Relaxed point defects in Tm2TiO5 (Pnma)

Each is one defect in a periodic cell, named by the atoms that it adds and removes. Nearby atoms may have rearranged, and its site needn't be the most stable one. Unless it was free, the lattice is the bulk crystal's, which may come from another functional.

One Ti vacancy (O60Ti11Tm24, charge -1, atomic moments summing to 0.9 μB), loosely relaxed in HSE06:
95
Lattice="10.1788 0 0 0 10.8595 0 0 0 11.119" pbc="T T T"
O 2.262 4.546 0.536
O 2.262 8.124 0.535
Tm 3.644 2.645 0.566
Tm 3.718 6.335 0.635
Tm 3.645 10.023 0.566
O 2.45 0.904 0.678
O 5.142 0.903 1.135
O 5.065 4.568 1.172
O 5.065 8.106 1.172
O 7.834 0.905 1.276
Ti 8.47 2.717 1.306
O 7.782 4.522 1.283
Ti 8.453 6.334 1.313
O 7.783 8.148 1.282
Ti 8.47 9.952 1.306
O 10.177 2.735 1.733
O 10.165 6.332 1.728
O 10.177 9.933 1.733
Tm 1.293 0.903 2.385
Tm 1.233 4.526 2.513
Tm 1.233 8.14 2.513
O 2.539 2.763 2.59
O 2.532 6.333 2.599
O 2.539 9.902 2.59
Tm 6.292 0.905 3.034
O 7.58 2.712 2.997
Tm 6.285 4.526 3.04
O 7.588 6.334 3.003
Tm 6.285 8.144 3.04
O 7.58 9.958 2.997
O 5.062 2.704 3.889
O 5.082 6.333 3.896
O 5.063 9.967 3.889
O 2.632 0.903 4.252
Ti 3.339 2.703 4.281
Ti 3.357 6.333 4.291
Ti 3.34 9.964 4.281
O 10.042 0.903 4.4
O 2.682 4.508 4.355
O 10.103 4.539 4.378
O 10.103 8.131 4.377
O 2.683 8.158 4.356
Tm 8.748 2.723 4.916
Tm 8.804 6.335 4.912
Tm 8.748 9.945 4.915
O 7.314 0.905 5.105
O 7.363 4.527 5.056
O 7.361 8.145 5.056
Tm 1.256 0.903 6.066
O 2.774 2.616 6.136
O 2.791 6.332 6.067
O 2.774 10.051 6.136
Tm 1.363 4.524 6.201
Tm 1.363 8.143 6.2
O 10.16 2.756 6.658
O 0.047 6.332 6.705
O 10.16 9.907 6.656
O 7.514 6.335 6.822
Ti 6.786 0.905 6.917
O 7.429 2.721 6.858
Ti 6.825 4.542 6.862
Ti 6.825 8.129 6.862
O 7.429 9.95 6.858
O 5.102 4.543 7.275
O 5.102 8.131 7.274
O 5.046 0.905 7.427
O 2.566 4.588 8.05
O 2.566 8.084 8.049
Tm 3.917 2.835 8.099
Tm 3.865 6.336 8.068
Tm 3.917 9.837 8.099
O 1.464 0.897 8.332
O 7.786 0.905 8.542
Tm 8.974 2.796 8.58
O 7.669 4.551 8.557
Tm 9.011 6.335 8.628
O 7.669 8.12 8.557
Tm 8.975 9.875 8.578
O 0.299 0.902 8.955
O 0.048 4.514 9.346
O 0.049 8.156 9.347
O 2.597 2.86 9.784
Ti 1.793 4.496 9.816
Ti 1.794 8.174 9.816
O 2.598 9.809 9.784
O 5.263 2.728 9.928
O 2.508 6.334 9.855
O 5.199 6.334 9.947
O 5.264 9.943 9.927
Tm 6.512 0.905 10.484
Tm 6.483 4.53 10.513
Tm 6.483 8.141 10.513
O 7.986 2.712 10.601
O 7.941 6.335 10.619
O 7.987 9.96 10.601

One Ti vacancy (O60Ti11Tm24, charge -2, atomic moments summing to 1.6 μB), loosely relaxed in HSE06:
95
Lattice="10.1788 0 0 0 10.8595 0 0 0 11.119" pbc="T T T"
O 2.283 4.562 0.547
O 2.283 8.108 0.547
Tm 3.692 2.745 0.577
Tm 3.714 6.333 0.626
Tm 3.694 9.923 0.577
O 2.378 0.903 0.658
O 5.011 0.903 1.182
O 5.053 4.538 1.169
O 5.053 8.132 1.168
O 7.737 0.905 1.297
Ti 8.439 2.708 1.316
O 7.776 4.52 1.283
Ti 8.447 6.334 1.313
O 7.777 8.149 1.283
Ti 8.439 9.962 1.316
O 10.164 6.333 1.696
O 10.146 2.692 1.768
O 10.147 9.981 1.768
Tm 1.229 4.523 2.501
Tm 1.229 8.147 2.5
Tm 1.178 0.905 2.619
O 2.504 2.707 2.576
O 2.52 6.334 2.57
O 2.505 9.964 2.576
O 7.559 2.715 3.001
O 7.586 6.334 3.001
O 7.559 9.955 3.001
Tm 6.255 0.905 3.077
Tm 6.284 4.524 3.063
Tm 6.284 8.145 3.063
O 5.052 2.721 3.9
O 5.074 6.333 3.863
O 5.052 9.948 3.9
O 2.696 0.905 4.282
Ti 3.321 2.686 4.307
O 2.667 4.521 4.291
O 10.098 4.564 4.33
Ti 3.349 6.334 4.259
O 2.668 8.149 4.29
O 10.099 8.108 4.329
Ti 3.321 9.983 4.306
O 10.075 0.904 4.458
Tm 8.76 2.737 4.917
Tm 8.797 6.335 4.921
Tm 8.761 9.933 4.917
O 7.339 0.904 5.06
O 7.362 4.533 5.053
O 7.362 8.138 5.053
O 2.753 2.697 6.107
O 2.83 6.334 6.052
O 2.753 9.972 6.107
Tm 1.374 4.539 6.169
Tm 1.375 8.131 6.168
Tm 1.116 0.905 6.526
O 10.159 2.907 6.622
O 10.16 9.763 6.622
O 0.055 6.334 6.703
O 7.479 2.706 6.835
O 7.525 6.334 6.831
O 7.48 9.963 6.835
Ti 6.787 0.904 6.888
Ti 6.841 4.525 6.887
Ti 6.841 8.144 6.887
O 5.063 0.903 7.279
O 5.121 4.542 7.283
O 5.121 8.128 7.283
O 2.674 0.903 8.071
Tm 3.857 2.764 8.127
O 2.557 4.571 8.068
Tm 3.875 6.334 8.064
O 2.556 8.098 8.066
Tm 3.858 9.903 8.126
O 0.065 0.905 8.427
O 7.584 0.904 8.596
Tm 9.042 2.657 8.573
O 7.667 4.539 8.569
Tm 9.002 6.334 8.619
O 7.668 8.131 8.569
Tm 9.042 10.011 8.573
O 0.035 4.504 9.392
O 0.035 8.164 9.392
Ti 1.775 4.498 9.815
Ti 1.775 8.168 9.814
O 2.545 2.841 9.856
O 2.504 6.333 9.855
O 2.547 9.823 9.855
O 5.227 2.731 9.97
O 5.198 6.334 9.955
O 5.229 9.938 9.97
Tm 6.473 0.905 10.501
Tm 6.511 4.527 10.486
Tm 6.512 8.142 10.486
O 7.972 2.695 10.62
O 7.933 6.334 10.622
O 7.973 9.976 10.621

One Ti vacancy (O60Ti11Tm24, charge -3, atomic moments summing to 0.8 μB), loosely relaxed in HSE06:
95
Lattice="10.1788 0 0 0 10.8595 0 0 0 11.119" pbc="T T T"
O 2.262 4.555 0.537
O 2.262 8.111 0.537
Tm 3.602 2.639 0.579
Tm 3.718 6.333 0.626
Tm 3.605 10.026 0.579
O 2.414 0.902 0.719
O 5.105 0.902 1.173
O 5.061 4.563 1.173
O 5.062 8.105 1.173
O 7.806 0.903 1.299
Ti 8.457 2.71 1.314
O 7.777 4.519 1.279
Ti 8.442 6.332 1.306
O 7.778 8.147 1.279
Ti 8.457 9.956 1.314
O 10.159 6.331 1.686
O 10.16 2.718 1.76
O 10.16 9.948 1.76
Tm 1.303 0.901 2.474
Tm 1.229 4.534 2.507
Tm 1.228 8.13 2.507
O 2.511 2.776 2.604
O 2.533 6.332 2.57
O 2.511 9.886 2.605
O 7.569 2.715 2.995
O 7.588 6.332 2.998
O 7.569 9.951 2.995
Tm 6.268 0.903 3.068
Tm 6.28 4.521 3.052
Tm 6.281 8.144 3.052
O 5.07 2.736 3.905
O 5.084 6.331 3.88
O 5.071 9.928 3.905
O 2.792 0.902 4.207
Ti 3.334 2.694 4.304
O 2.668 4.537 4.321
O 10.097 4.57 4.331
Ti 3.357 6.332 4.273
O 2.668 8.127 4.322
O 10.097 8.099 4.331
Ti 3.335 9.97 4.304
O 10.096 0.902 4.499
Tm 8.783 2.721 4.906
Tm 8.791 6.334 4.919
Tm 8.783 9.946 4.906
O 7.347 0.903 5.053
O 7.369 4.53 5.051
O 7.369 8.138 5.051
O 2.733 2.675 6.098
O 2.832 6.332 6.065
O 2.733 9.991 6.098
Tm 1.373 4.541 6.174
Tm 1.374 8.126 6.173
Tm 1.1 0.903 6.528
O 10.153 2.92 6.63
O 10.154 9.748 6.63
O 0.048 6.332 6.702
O 7.481 2.704 6.827
O 7.52 6.333 6.828
O 7.483 9.964 6.827
Ti 6.79 0.903 6.879
Ti 6.84 4.52 6.878
Ti 6.841 8.148 6.878
O 5.062 0.902 7.248
O 5.117 4.535 7.261
O 5.118 8.134 7.26
O 2.687 0.902 8.07
Tm 3.858 2.767 8.117
O 2.562 4.581 8.053
Tm 3.878 6.333 8.058
O 2.562 8.087 8.052
Tm 3.859 9.899 8.117
O 0.037 0.904 8.41
O 7.573 0.903 8.588
Tm 9.031 2.661 8.573
O 7.651 4.537 8.567
Tm 8.987 6.333 8.621
O 7.652 8.13 8.567
Tm 9.031 10.005 8.573
O 0.028 4.512 9.378
O 0.028 8.155 9.378
O 2.529 2.855 9.812
Ti 1.773 4.502 9.81
O 2.515 6.332 9.849
Ti 1.773 8.164 9.81
O 2.53 9.809 9.812
O 5.2 6.333 9.941
O 5.214 2.714 9.954
O 5.215 9.953 9.954
Tm 6.478 0.903 10.509
Tm 6.483 4.512 10.497
Tm 6.484 8.155 10.497
O 7.969 2.698 10.618
O 7.919 6.332 10.619
O 7.969 9.971 10.618

One Ti vacancy (O60Ti11Tm24, charge -4), relaxed in HSE06:
95
Lattice="10.1788 0 0 0 10.8595 0 0 0 11.119" pbc="T T T"
O 2.256 4.576 0.549
O 2.255 8.094 0.549
Tm 3.589 2.643 0.583
Tm 3.71 6.335 0.627
Tm 3.59 10.025 0.583
O 2.407 0.904 0.73
O 5.097 0.902 1.202
O 5.056 4.566 1.184
O 5.056 8.106 1.183
O 7.804 0.904 1.309
Ti 8.453 2.711 1.321
O 7.77 4.521 1.283
Ti 8.433 6.334 1.306
O 7.771 8.148 1.283
Ti 8.453 9.957 1.321
O 10.152 6.332 1.684
O 10.159 2.722 1.755
O 10.159 9.947 1.755
Tm 1.304 0.903 2.496
Tm 1.228 4.541 2.506
Tm 1.228 8.126 2.506
O 2.5 2.782 2.606
O 2.532 6.334 2.565
O 2.5 9.883 2.606
O 7.58 2.717 3.004
O 7.593 6.333 3.002
O 7.58 9.951 3.003
Tm 6.274 0.904 3.088
Tm 6.288 4.52 3.061
Tm 6.288 8.148 3.061
O 5.083 2.753 3.907
O 5.091 6.332 3.877
O 5.084 9.913 3.908
O 2.856 0.903 4.181
Ti 3.341 2.704 4.3
O 2.667 4.553 4.301
O 10.1 4.573 4.333
Ti 3.36 6.334 4.268
O 2.667 8.115 4.301
O 10.1 8.099 4.333
Ti 3.341 9.963 4.3
O 10.124 0.904 4.479
Tm 8.819 2.711 4.92
Tm 8.789 6.335 4.93
Tm 8.82 9.959 4.92
O 7.392 0.904 5.044
O 7.378 4.53 5.049
O 7.378 8.141 5.049
O 2.724 2.716 6.059
O 2.836 6.334 6.062
O 2.724 9.953 6.059
Tm 1.381 4.545 6.172
Tm 1.381 8.125 6.172
Tm 1.17 0.904 6.665
O 10.174 2.93 6.66
O 0.042 6.334 6.708
O 10.174 9.742 6.66
O 7.516 2.713 6.83
O 7.519 6.335 6.827
O 7.517 9.957 6.83
Ti 6.83 0.905 6.881
Ti 6.833 4.518 6.875
Ti 6.833 8.152 6.875
O 5.124 0.903 7.182
O 5.114 4.541 7.233
O 5.114 8.131 7.233
O 2.721 0.905 8.049
Tm 3.788 2.666 8.106
O 2.546 4.577 8.053
Tm 3.872 6.335 8.055
O 2.546 8.094 8.053
Tm 3.789 10.003 8.106
O 10.133 0.905 8.454
O 7.531 0.904 8.617
Tm 9.012 2.672 8.59
O 7.622 4.546 8.579
Tm 8.974 6.335 8.626
O 7.622 8.125 8.579
Tm 9.012 9.997 8.589
O 0.008 4.529 9.393
O 0.008 8.143 9.393
Ti 1.764 4.512 9.811
O 2.522 6.335 9.849
Ti 1.764 8.158 9.811
O 2.498 2.881 9.851
O 5.194 6.334 9.946
O 2.5 9.788 9.851
O 5.195 2.701 9.975
O 5.196 9.969 9.974
Tm 6.455 0.905 10.526
Tm 6.461 4.506 10.5
Tm 6.462 8.164 10.5
O 7.955 2.704 10.629
O 7.905 6.334 10.625
O 7.955 9.967 10.629
